Relaxed crystal structures

Al31S (P4mm), no spin, relaxed in r2SCAN:
{"group": "P4mm", "cell": {"a": 8.011, "c": 8.01}, "sites": [["S", "1a", 0, 0, 0.0785], ["Al", "1a", 0, 0, 0.5076], ["Al", "1b", 0.5, 0.5, 0.0001], ["Al", "1b", 0.5, 0.5, 0.4977], ["Al", "2c", 0.5, 0, -0.0001], ["Al", "2c", 0.5, 0, 0.5044], ["Al", "4d", 0.2534, 0.2534, -0.005], ["Al", "4d", 0.2493, 0.2493, 0.4973], ["Al", "4e", 0.2569, 0, 0.2539], ["Al", "4e", 0.2501, 0, 0.7512], ["Al", "4f", 0.2508, 0.5, 0.25], ["Al", "4f", 0.2523, 0.5, 0.7473]]}

Sc2NiAl8 (P4/mmm), relaxed in MS2:
{"group": "P4/mmm", "cell": {"a": 4.109, "c": 10.683}, "sites": [["Sc", "2g", 0, 0, 0.3109], ["Ni", "1a", 0, 0, 0], ["Al", "2e", 0, 0.5, 0.5], ["Al", "2h", 0.5, 0.5, 0.3063], ["Al", "4i", 0, 0.5, 0.1234]]}
